Relaxed structures from a DFT study of C at the Σ7 (0001) twist grain boundary in hcp Ru

They can include metastable forms and reference structures, such as a clean host or a free molecule. Learned potentials proposed many of the starting structures, and made any amorphous part.

A periodic cell (CRu252), relaxed in r2SCAN with the first 42 atoms held:
253
Lattice="12.3917 0 0 -6.1959 10.7316 0 0 0 25.8435" pbc="T T T"
Ru 8.261 0 1.094
Ru 2.065 3.577 1.094
Ru -4.131 7.154 1.094
Ru 5.596 0.525 1.155
Ru 2.943 1.006 1.155
Ru 0.365 1.547 1.186
Ru 10.049 2.046 1.155
Ru 7.354 2.487 1.186
Ru 4.674 3.119 1.186
Ru -0.6 4.102 1.155
Ru 9.139 4.584 1.155
Ru 6.561 5.124 1.186
Ru 3.853 5.623 1.155
Ru 1.158 6.065 1.186
Ru -1.523 6.697 1.186
Ru 5.596 7.679 1.155
Ru 2.943 8.161 1.155
Ru 0.365 8.702 1.186
Ru -2.343 9.2 1.155
Ru -5.039 9.642 1.186
Ru 4.674 10.274 1.186
Ru 4.131 0 24.749
Ru 6.796 0.525 24.688
Ru 9.449 1.006 24.688
Ru -0.365 1.547 24.658
Ru 2.343 2.046 24.688
Ru 5.038 2.487 24.658
Ru 7.718 3.119 24.658
Ru -2.065 3.577 24.749
Ru 0.6 4.102 24.688
Ru 3.253 4.584 24.688
Ru 5.831 5.124 24.658
Ru 8.539 5.623 24.688
Ru -1.158 6.065 24.658
Ru 1.522 6.697 24.658
Ru 4.131 7.154 24.749
Ru 6.796 7.679 24.688
Ru -2.943 8.161 24.688
Ru -0.365 8.702 24.658
Ru 2.343 9.2 24.688
Ru 5.038 9.642 24.658
Ru -4.674 10.274 24.658
Ru 11.22 1.039 3.25
Ru 5.881 2.043 3.25
Ru 7.682 4.071 3.249
Ru 1.485 7.649 3.249
Ru -1.171 8.194 3.25
Ru 5.88 9.198 3.25
Ru 4.13 0 3.293
Ru 1.485 0.493 3.25
Ru 8.563 1.526 3.252
Ru 3.236 2.551 3.252
Ru 0.591 3.076 3.253
Ru -2.066 3.578 3.293
Ru 5.025 4.617 3.251
Ru 2.367 5.104 3.253
Ru -0.316 5.621 3.25
Ru -2.961 6.128 3.251
Ru 6.787 6.654 3.251
Ru 4.13 7.154 3.293
Ru -3.828 8.681 3.251
Ru 3.235 9.706 3.251
Ru 0.591 10.23 3.251
Ru 8.261 -0.001 5.356
Ru 5.606 0.508 5.371
Ru 2.955 1.021 5.372
Ru 0.299 1.531 5.382
Ru 10.029 2.045 5.371
Ru 7.375 2.548 5.385
Ru 4.72 3.07 5.382
Ru 2.065 3.576 5.351
Ru -0.593 4.084 5.372
Ru 9.148 4.599 5.373
Ru 6.501 5.11 5.382
Ru 3.834 5.625 5.372
Ru 1.177 6.129 5.382
Ru -1.481 6.651 5.382
Ru -4.131 7.154 5.357
Ru 5.605 7.663 5.373
Ru 2.952 8.177 5.371
Ru 0.301 8.689 5.385
Ru -2.361 9.199 5.372
Ru -5.02 9.7 5.382
Ru 4.715 10.224 5.384
Ru 1.476 0.501 7.501
Ru 11.208 1.023 7.518
Ru 8.557 1.528 7.533
Ru 5.898 2.041 7.518
Ru 3.245 2.551 7.522
Ru 0.585 3.067 7.522
Ru 10.319 3.576 7.543
Ru 7.675 4.082 7.519
Ru 5.021 4.605 7.5
Ru 2.362 5.112 7.522
Ru -0.306 5.623 7.5
Ru -2.957 6.132 7.532
Ru 6.787 6.647 7.531
Ru 4.132 7.159 7.543
Ru 1.476 7.665 7.519
Ru -1.18 8.183 7.519
Ru -3.834 8.682 7.531
Ru 5.892 9.196 7.519
Ru 3.238 9.709 7.533
Ru 0.591 10.224 7.533
Ru -2.064 10.726 7.543
Ru 8.26 -0.001 9.619
Ru 2.95 0.995 9.634
Ru 0.306 1.508 9.629
Ru 4.733 3.087 9.631
Ru 2.064 3.576 9.586
Ru -0.614 4.1 9.633
Ru 6.511 5.112 9.647
Ru 3.857 5.633 9.633
Ru 1.153 6.132 9.63
Ru -1.49 6.659 9.648
Ru 8.26 7.153 9.619
Ru -5.025 9.688 9.647
Ru 5.603 0.503 9.654
Ru 10.025 2.048 9.654
Ru 7.379 2.534 9.657
Ru 9.151 4.601 9.659
Ru 5.605 7.658 9.658
Ru 2.956 8.177 9.654
Ru 0.31 8.699 9.657
Ru -2.367 9.2 9.658
Ru 4.7 10.226 9.657
Ru 1.5 0.436 11.727
Ru 11.225 1.054 11.728
Ru 5.862 2.04 11.73
Ru 3.359 2.45 11.664
Ru 0.44 3.018 11.662
Ru 7.7 4.038 11.726
Ru 5.064 4.659 11.727
Ru 2.392 5.261 11.663
Ru -0.375 5.635 11.728
Ru 1.495 7.635 11.729
Ru -1.155 8.227 11.726
Ru 5.841 9.197 11.727
Ru 8.552 1.528 11.765
Ru 10.309 3.597 11.842
Ru -2.941 6.145 11.764
Ru 6.791 6.626 11.764
Ru 4.156 7.157 11.842
Ru -3.854 8.69 11.764
Ru 3.242 9.713 11.764
Ru 0.594 10.22 11.765
Ru -2.076 10.707 11.842
C 2.062 3.577 12.44
Ru 8.261 0.001 14.02
Ru -4.13 7.155 14.016
Ru 10.875 0.465 14.118
Ru 1.161 1.055 14.134
Ru 3.869 1.513 14.114
Ru 6.555 2.031 14.118
Ru 9.138 2.573 14.081
Ru -0.622 3.049 14.115
Ru 4.703 4.056 14.134
Ru 7.347 4.664 14.114
Ru -2.336 5.111 14.08
Ru 0.335 5.622 14.134
Ru 2.953 6.17 14.115
Ru 5.595 6.622 14.081
Ru -1.515 7.607 14.113
Ru 1.161 8.238 14.118
Ru 3.858 8.687 14.081
Ru 6.563 9.192 14.113
Ru -3.257 9.73 14.081
Ru -0.6 10.203 14.081
Ru 2.067 3.578 14.317
Ru 6.789 0.502 16.186
Ru 9.433 1.026 16.186
Ru -0.315 1.532 16.199
Ru 2.377 2.009 16.244
Ru 5.03 2.539 16.199
Ru 7.68 3.082 16.184
Ru 10.322 3.579 16.231
Ru 0.552 4.094 16.244
Ru 3.271 4.632 16.244
Ru 5.889 5.113 16.196
Ru 8.566 5.63 16.181
Ru -1.174 6.121 16.195
Ru 1.485 6.664 16.199
Ru 4.135 7.16 16.231
Ru 6.789 7.655 16.181
Ru -2.96 8.181 16.181
Ru -0.311 8.688 16.183
Ru 2.369 9.207 16.186
Ru 5.026 9.696 16.183
Ru -4.711 10.232 16.195
Ru -2.062 10.727 16.231
Ru 8.261 0.001 18.294
Ru 10.91 0.505 18.325
Ru 1.169 1.022 18.335
Ru 3.845 1.525 18.327
Ru 6.499 2.042 18.325
Ru 9.146 2.554 18.312
Ru -0.602 3.062 18.328
Ru 2.066 3.578 18.316
Ru 4.727 4.079 18.336
Ru 7.377 4.605 18.323
Ru -2.363 5.111 18.314
Ru 0.3 5.632 18.336
Ru 2.952 6.145 18.327
Ru 5.607 6.646 18.315
Ru -4.13 7.155 18.291
Ru -1.481 7.663 18.323
Ru 1.178 8.185 18.325
Ru 3.835 8.688 18.313
Ru 6.496 9.196 18.323
Ru -3.243 9.707 18.314
Ru -0.589 10.221 18.313
Ru 6.788 0.509 20.471
Ru 9.438 1.023 20.472
Ru -0.303 1.532 20.47
Ru 2.363 2.044 20.473
Ru 5.021 2.549 20.471
Ru 7.676 3.072 20.46
Ru 10.324 3.579 20.489
Ru 0.589 4.087 20.473
Ru 3.245 4.602 20.474
Ru 5.897 5.112 20.463
Ru 8.558 5.625 20.469
Ru -1.179 6.129 20.464
Ru 1.479 6.652 20.47
Ru 4.133 7.156 20.489
Ru 6.788 7.664 20.469
Ru -2.953 8.177 20.469
Ru -0.301 8.689 20.46
Ru 2.363 9.202 20.472
Ru 5.019 9.704 20.46
Ru -4.717 10.224 20.463
Ru -2.065 10.729 20.489
Ru 8.261 0 22.551
Ru 10.904 0.493 22.594
Ru 1.17 1.038 22.594
Ru 3.828 1.525 22.593
Ru 6.512 2.042 22.594
Ru 9.155 2.551 22.593
Ru -0.594 3.076 22.593
Ru 2.065 3.577 22.555
Ru 4.711 4.072 22.594
Ru 7.367 4.616 22.594
Ru -2.37 5.104 22.593
Ru 0.313 5.621 22.594
Ru 2.959 6.13 22.593
Ru 5.605 6.653 22.593
Ru -4.131 7.154 22.552
Ru -1.486 7.649 22.594
Ru 1.17 8.195 22.594
Ru 3.827 8.681 22.593
Ru 6.509 9.197 22.594
Ru -3.237 9.705 22.593
Ru -0.592 10.23 22.593

A periodic cell (Ru252), relaxed in r2SCAN with the first 42 atoms held:
252
Lattice="12.3917 0 0 -6.1959 10.7316 0 0 0 25.8435" pbc="T T T"
Ru 8.261 0 1.094
Ru 2.065 3.577 1.094
Ru -4.131 7.154 1.094
Ru 5.596 0.525 1.155
Ru 2.943 1.006 1.155
Ru 0.365 1.547 1.186
Ru 10.049 2.046 1.155
Ru 7.354 2.487 1.186
Ru 4.674 3.119 1.186
Ru -0.6 4.102 1.155
Ru 9.139 4.584 1.155
Ru 6.561 5.124 1.186
Ru 3.853 5.623 1.155
Ru 1.158 6.065 1.186
Ru -1.523 6.697 1.186
Ru 5.596 7.679 1.155
Ru 2.943 8.161 1.155
Ru 0.365 8.702 1.186
Ru -2.343 9.2 1.155
Ru -5.039 9.642 1.186
Ru 4.674 10.274 1.186
Ru 4.131 0 24.749
Ru 6.796 0.525 24.688
Ru 9.449 1.006 24.688
Ru -0.365 1.547 24.658
Ru 2.343 2.046 24.688
Ru 5.038 2.487 24.658
Ru 7.718 3.119 24.658
Ru -2.065 3.577 24.749
Ru 0.6 4.102 24.688
Ru 3.253 4.584 24.688
Ru 5.831 5.124 24.658
Ru 8.539 5.623 24.688
Ru -1.158 6.065 24.658
Ru 1.522 6.697 24.658
Ru 4.131 7.154 24.749
Ru 6.796 7.679 24.688
Ru -2.943 8.161 24.688
Ru -0.365 8.702 24.658
Ru 2.343 9.2 24.688
Ru 5.038 9.642 24.658
Ru -4.674 10.274 24.658
Ru 4.13 0.001 3.299
Ru 1.485 0.495 3.255
Ru 11.22 1.04 3.255
Ru 8.563 1.528 3.257
Ru 5.881 2.044 3.255
Ru 3.236 2.552 3.256
Ru 0.591 3.077 3.256
Ru -2.066 3.578 3.299
Ru 7.681 4.072 3.255
Ru 5.024 4.617 3.255
Ru 2.367 5.105 3.257
Ru -0.315 5.621 3.255
Ru -2.96 6.129 3.256
Ru 6.787 6.654 3.256
Ru 4.13 7.155 3.299
Ru 1.485 7.65 3.255
Ru -1.172 8.195 3.255
Ru -3.829 8.682 3.257
Ru 5.881 9.199 3.255
Ru 3.236 9.707 3.256
Ru 0.591 10.231 3.256
Ru 8.262 0.001 5.364
Ru 5.605 0.51 5.381
Ru 2.953 1.023 5.381
Ru 0.302 1.534 5.392
Ru 10.03 2.047 5.38
Ru 7.373 2.55 5.392
Ru 4.717 3.073 5.392
Ru 2.066 3.578 5.364
Ru -0.591 4.087 5.381
Ru 9.149 4.6 5.381
Ru 6.498 5.111 5.392
Ru 3.834 5.624 5.38
Ru 1.177 6.127 5.392
Ru -1.479 6.65 5.392
Ru -4.13 7.155 5.364
Ru 5.605 7.664 5.381
Ru 2.953 8.178 5.381
Ru 0.302 8.688 5.392
Ru -2.362 9.201 5.38
Ru -5.018 9.704 5.392
Ru 4.717 10.227 5.392
Ru 1.478 0.507 7.53
Ru 11.214 1.03 7.53
Ru 8.557 1.532 7.542
Ru 5.893 2.045 7.53
Ru 3.242 2.556 7.542
Ru 0.59 3.07 7.541
Ru 7.674 4.084 7.53
Ru 5.018 4.607 7.53
Ru 2.361 5.11 7.542
Ru -0.303 5.623 7.53
Ru -2.954 6.133 7.541
Ru 6.786 6.647 7.542
Ru 1.478 7.661 7.53
Ru -1.178 8.184 7.53
Ru -3.835 8.687 7.542
Ru 5.893 9.2 7.53
Ru 3.242 9.711 7.542
Ru 0.59 10.224 7.542
Ru 4.13 0.001 7.558
Ru -2.066 3.579 7.558
Ru 4.13 7.156 7.558
Ru 8.261 0.001 9.623
Ru 2.065 3.579 9.623
Ru -4.131 7.156 9.623
Ru 5.604 0.503 9.666
Ru 2.96 1.027 9.666
Ru 0.314 1.535 9.667
Ru 10.023 2.051 9.666
Ru 7.366 2.539 9.667
Ru 4.71 3.084 9.667
Ru -0.592 4.08 9.666
Ru 9.155 4.604 9.666
Ru 6.51 5.112 9.667
Ru 3.827 5.629 9.666
Ru 1.17 6.116 9.667
Ru -1.486 6.662 9.667
Ru 5.604 7.657 9.666
Ru 2.959 8.182 9.666
Ru 0.314 8.689 9.667
Ru -2.368 9.206 9.666
Ru -5.025 9.694 9.667
Ru 4.71 10.239 9.667
Ru 1.521 0.459 11.736
Ru 11.233 1.092 11.737
Ru 5.83 2.033 11.737
Ru 7.717 4.036 11.736
Ru 5.037 4.669 11.737
Ru -0.366 5.61 11.737
Ru 1.521 7.614 11.736
Ru -1.159 8.246 11.737
Ru 5.83 9.188 11.737
Ru 4.13 0.002 11.827
Ru 8.536 1.533 11.768
Ru 3.253 2.573 11.767
Ru 0.599 3.053 11.767
Ru -2.066 3.579 11.827
Ru 2.341 5.11 11.768
Ru -2.943 6.15 11.767
Ru 6.795 6.631 11.767
Ru 4.13 7.156 11.827
Ru -3.855 8.688 11.767
Ru 3.253 9.727 11.767
Ru 0.599 10.208 11.767
Ru 2.066 3.575 14.016
Ru -4.129 7.153 14.016
Ru 2.066 10.73 14.016
Ru 10.871 0.454 14.108
Ru 1.157 1.086 14.108
Ru 3.855 1.529 14.077
Ru 6.563 2.027 14.108
Ru 9.141 2.568 14.078
Ru -0.6 3.048 14.078
Ru 4.675 4.032 14.108
Ru 7.353 4.663 14.108
Ru -2.341 5.106 14.077
Ru 0.367 5.604 14.108
Ru 2.945 6.146 14.078
Ru 5.596 6.625 14.078
Ru -1.52 7.609 14.108
Ru 1.158 8.241 14.108
Ru 3.855 8.683 14.077
Ru 6.563 9.182 14.108
Ru -3.251 9.723 14.078
Ru -0.6 10.203 14.078
Ru 6.789 0.499 16.178
Ru 9.434 1.024 16.178
Ru -0.313 1.532 16.177
Ru 2.37 2.049 16.178
Ru 5.027 2.536 16.177
Ru 7.683 3.08 16.177
Ru -2.064 3.575 16.22
Ru 0.593 4.076 16.178
Ru 3.238 4.601 16.178
Ru 5.883 5.109 16.177
Ru 8.566 5.626 16.178
Ru -1.169 6.113 16.177
Ru 1.487 6.658 16.177
Ru 4.132 7.153 16.22
Ru 6.789 7.653 16.178
Ru -2.958 8.178 16.178
Ru -0.313 8.686 16.177
Ru 2.37 9.203 16.178
Ru 5.027 9.69 16.177
Ru -4.709 10.235 16.177
Ru -2.064 10.73 16.22
Ru 10.913 0.503 18.314
Ru 1.178 1.025 18.314
Ru 3.834 1.529 18.303
Ru 6.498 2.042 18.314
Ru 9.149 2.552 18.303
Ru -0.591 3.066 18.303
Ru 2.066 3.575 18.286
Ru 4.717 4.08 18.314
Ru 7.373 4.603 18.314
Ru -2.361 5.106 18.303
Ru 0.302 5.619 18.314
Ru 2.953 6.129 18.302
Ru 5.605 6.643 18.303
Ru -4.13 7.152 18.286
Ru -1.479 7.657 18.314
Ru 1.178 8.18 18.314
Ru 3.834 8.683 18.303
Ru 6.498 9.196 18.314
Ru -3.242 9.707 18.302
Ru -0.591 10.22 18.303
Ru 2.066 10.73 18.286
Ru 6.788 0.508 20.462
Ru 9.439 1.022 20.463
Ru -0.301 1.532 20.452
Ru 2.362 2.045 20.463
Ru 5.019 2.548 20.452
Ru 7.675 3.071 20.452
Ru -2.065 3.576 20.48
Ru 0.592 4.085 20.462
Ru 3.243 4.599 20.463
Ru 5.895 5.109 20.452
Ru 8.558 5.622 20.463
Ru -1.176 6.125 20.452
Ru 1.48 6.648 20.452
Ru 4.131 7.153 20.48
Ru 6.788 7.662 20.463
Ru -2.952 8.176 20.463
Ru -0.301 8.687 20.452
Ru 2.362 9.199 20.463
Ru 5.02 9.703 20.452
Ru -4.716 10.225 20.452
Ru -2.065 10.73 20.48
Ru 2.065 3.576 22.546
Ru -4.131 7.153 22.546
Ru 2.065 10.73 22.546
Ru 10.906 0.493 22.589
Ru 1.17 1.038 22.589
Ru 3.827 1.526 22.588
Ru 6.51 2.042 22.589
Ru 9.155 2.55 22.588
Ru -0.592 3.075 22.588
Ru 4.71 4.071 22.589
Ru 7.366 4.615 22.589
Ru -2.369 5.103 22.588
Ru 0.314 5.619 22.589
Ru 2.959 6.127 22.588
Ru 5.604 6.652 22.588
Ru -1.486 7.648 22.589
Ru 1.17 8.192 22.589
Ru 3.827 8.68 22.588
Ru 6.51 9.196 22.589
Ru -3.237 9.705 22.588
Ru -0.592 10.229 22.588

A slab (CRu252), relaxed in r2SCAN with the first 42 atoms held:
253
Lattice="12.3917 0 0 -6.1959 10.7316 0 0 0 36.44" pbc="T T F"
Ru -0.404 1.616 17.037
Ru 4.999 2.562 17.022
Ru 7.678 3.186 17.038
Ru 5.791 5.193 17.037
Ru -1.197 6.139 17.022
Ru 1.482 6.764 17.038
Ru -0.404 8.771 17.037
Ru 4.999 9.717 17.022
Ru -4.714 10.341 17.038
Ru 4.094 0.047 17.108
Ru 6.776 0.592 17.065
Ru 9.41 1.075 17.054
Ru 2.312 2.092 17.068
Ru 10.29 3.625 17.108
Ru 0.58 4.17 17.065
Ru 3.214 4.652 17.054
Ru 8.508 5.67 17.068
Ru 4.094 7.202 17.108
Ru 6.776 7.747 17.065
Ru -2.982 8.229 17.054
Ru 2.312 9.247 17.068
Ru 2.089 3.521 19.33
Ru 8.285 7.098 19.33
Ru 2.089 10.676 19.33
Ru 5.636 0.456 19.384
Ru 2.968 0.955 19.371
Ru 0.403 1.478 19.4
Ru 10.098 1.994 19.373
Ru 7.394 2.418 19.402
Ru 4.719 3.048 19.416
Ru -0.56 4.034 19.384
Ru 9.164 4.532 19.371
Ru 6.599 5.055 19.4
Ru 3.901 5.571 19.373
Ru 1.198 5.995 19.402
Ru -1.477 6.625 19.416
Ru 5.636 7.611 19.384
Ru 2.968 8.11 19.371
Ru 0.403 8.633 19.4
Ru -2.294 9.148 19.373
Ru -4.998 9.573 19.402
Ru 4.719 10.202 19.416
Ru 8.225 0.06 6.501
Ru 10.88 0.57 6.504
Ru 1.145 1.084 6.503
Ru 3.8 1.595 6.503
Ru 6.457 2.103 6.504
Ru 9.11 2.614 6.502
Ru -0.623 3.125 6.503
Ru 2.029 3.637 6.501
Ru 4.684 4.147 6.504
Ru 7.341 4.661 6.504
Ru -2.396 5.172 6.503
Ru 0.261 5.681 6.504
Ru 2.914 6.191 6.502
Ru 5.572 6.703 6.503
Ru -4.166 7.214 6.501
Ru -1.512 7.724 6.504
Ru 1.145 8.239 6.503
Ru 3.8 8.749 6.503
Ru 6.457 9.258 6.504
Ru -3.282 9.769 6.502
Ru -0.623 10.28 6.503
Ru 4.096 0.061 8.549
Ru 6.751 0.572 8.547
Ru 9.407 1.084 8.546
Ru -0.33 1.594 8.545
Ru 2.326 2.105 8.548
Ru 4.981 2.616 8.545
Ru 7.637 3.127 8.545
Ru -2.1 3.638 8.549
Ru 0.555 4.15 8.547
Ru 3.211 4.661 8.546
Ru 5.866 5.171 8.545
Ru 8.522 5.682 8.548
Ru -1.215 6.194 8.545
Ru 1.441 6.705 8.546
Ru 4.096 7.215 8.549
Ru 6.751 7.727 8.547
Ru -2.984 8.239 8.546
Ru -0.33 8.748 8.545
Ru 2.326 9.259 8.548
Ru 4.981 9.771 8.545
Ru -4.755 10.282 8.546
Ru 8.226 0.061 10.673
Ru 10.881 0.573 10.687
Ru 1.146 1.083 10.684
Ru 3.799 1.593 10.68
Ru 6.456 2.104 10.685
Ru 9.112 2.616 10.68
Ru -0.626 3.128 10.679
Ru 2.03 3.638 10.673
Ru 4.685 4.15 10.687
Ru 7.342 4.66 10.684
Ru -2.397 5.17 10.68
Ru 0.26 5.681 10.686
Ru 2.916 6.193 10.68
Ru 5.57 6.705 10.679
Ru -4.166 7.215 10.673
Ru -1.511 7.727 10.687
Ru 1.146 8.237 10.684
Ru 3.799 8.748 10.68
Ru 6.456 9.259 10.685
Ru -3.28 9.77 10.68
Ru -0.626 10.282 10.679
Ru 4.097 0.061 12.846
Ru 6.753 0.573 12.835
Ru 9.404 1.085 12.837
Ru -0.337 1.596 12.832
Ru 2.327 2.106 12.836
Ru 4.985 2.612 12.831
Ru 7.639 3.136 12.832
Ru -2.099 3.638 12.846
Ru 0.557 4.15 12.835
Ru 3.208 4.662 12.837
Ru 5.859 5.173 12.833
Ru 8.523 5.683 12.836
Ru -1.211 6.189 12.83
Ru 1.443 6.713 12.833
Ru 4.097 7.215 12.846
Ru 6.753 7.727 12.835
Ru -2.988 8.239 12.837
Ru -0.337 8.75 12.832
Ru 2.327 9.26 12.836
Ru 4.985 9.767 12.831
Ru -4.753 10.291 12.832
Ru 8.224 0.058 14.925
Ru 2.029 3.635 14.926
Ru 8.224 7.212 14.926
Ru 10.871 0.561 14.966
Ru 1.134 1.103 14.961
Ru 3.793 1.587 14.961
Ru 6.476 2.105 14.961
Ru 9.116 2.616 14.969
Ru -0.622 3.14 14.962
Ru 4.675 4.138 14.966
Ru 7.331 4.68 14.961
Ru -2.403 5.164 14.961
Ru 0.28 5.682 14.962
Ru 2.92 6.194 14.969
Ru 5.574 6.717 14.962
Ru -1.521 7.715 14.966
Ru 1.135 8.257 14.961
Ru 3.793 8.741 14.961
Ru 6.476 9.26 14.962
Ru -3.275 9.771 14.969
Ru -0.622 10.294 14.962
Ru 1.522 0.433 21.484
Ru 11.257 0.979 21.475
Ru 8.605 1.468 21.476
Ru 5.92 1.979 21.471
Ru 3.27 2.491 21.478
Ru 0.629 3.009 21.471
Ru 10.359 3.516 21.512
Ru 7.719 4.009 21.477
Ru 5.062 4.556 21.476
Ru 2.409 5.045 21.476
Ru -0.275 5.557 21.471
Ru -2.925 6.07 21.478
Ru 6.824 6.586 21.468
Ru 4.163 7.095 21.514
Ru 1.524 7.585 21.476
Ru -1.135 8.133 21.478
Ru -3.787 8.623 21.483
Ru 5.922 9.134 21.477
Ru 3.273 9.646 21.478
Ru 0.629 10.163 21.469
Ru -2.033 10.671 21.512
Ru 5.644 0.447 23.599
Ru 2.988 0.963 23.608
Ru 0.341 1.471 23.613
Ru 10.069 1.984 23.601
Ru 7.41 2.487 23.605
Ru 4.755 3.012 23.607
Ru 2.102 3.517 23.593
Ru -0.552 4.025 23.601
Ru 9.186 4.539 23.601
Ru 6.536 5.046 23.604
Ru 3.872 5.561 23.603
Ru 1.215 6.064 23.607
Ru -1.44 6.588 23.608
Ru -4.093 7.095 23.597
Ru 5.64 7.602 23.609
Ru 2.989 8.116 23.603
Ru 0.341 8.622 23.606
Ru -2.321 9.136 23.61
Ru -4.981 9.641 23.601
Ru 4.755 10.163 23.614
Ru 2.102 10.67 23.591
Ru 11.248 0.961 25.74
Ru 5.938 1.983 25.747
Ru 7.708 4.029 25.749
Ru 5.05 4.54 25.749
Ru 6.823 6.584 25.745
Ru 1.511 0.453 25.762
Ru 8.593 1.471 25.755
Ru 3.279 2.491 25.763
Ru 0.626 3.005 25.764
Ru -2.028 3.517 25.763
Ru 2.395 5.049 25.761
Ru -0.258 5.561 25.753
Ru -2.918 6.074 25.763
Ru 4.169 7.094 25.771
Ru 1.513 7.605 25.756
Ru -1.145 8.118 25.759
Ru -3.797 8.626 25.768
Ru 5.937 9.136 25.76
Ru 3.284 9.65 25.764
Ru 0.627 10.16 25.754
Ru -2.029 10.67 25.751
Ru 5.65 0.455 27.889
Ru 2.988 0.96 27.9
Ru 0.331 1.474 27.902
Ru 10.061 1.985 27.888
Ru 7.414 2.495 27.885
Ru 4.757 3.009 27.887
Ru 2.103 3.514 27.887
Ru -0.552 4.031 27.89
Ru 9.186 4.539 27.885
Ru 6.529 5.042 27.889
Ru 3.869 5.558 27.89
Ru 1.217 6.072 27.898
Ru -1.441 6.583 27.891
Ru -4.096 7.095 27.898
Ru 5.644 7.604 27.902
Ru 2.99 8.119 27.888
Ru 0.336 8.626 27.891
Ru -2.32 9.139 27.9
Ru -4.98 9.65 27.865
Ru 4.76 10.161 27.905
Ru 2.1 10.669 27.883
Ru 11.192 1.014 29.932
Ru 8.589 1.466 29.934
Ru 5.929 1.992 29.932
Ru 3.287 2.487 29.944
Ru 0.622 3.015 29.945
Ru -2.026 3.51 29.937
Ru 7.72 4.03 29.933
Ru 5.058 4.547 29.934
Ru 2.388 5.048 29.938
Ru -0.262 5.571 29.936
Ru -2.922 6.071 29.943
Ru 6.807 6.509 29.933
Ru 4.16 7.088 29.945
Ru 1.523 7.601 29.936
Ru -1.134 8.118 29.943
Ru 3.285 9.656 29.944
Ru 0.617 10.162 29.936
Ru -1.956 10.697 29.934
Ru 1.53 0.548 30.003
Ru -3.725 8.565 30.003
Ru 5.844 9.105 30.004
C -4.979 9.651 30.966
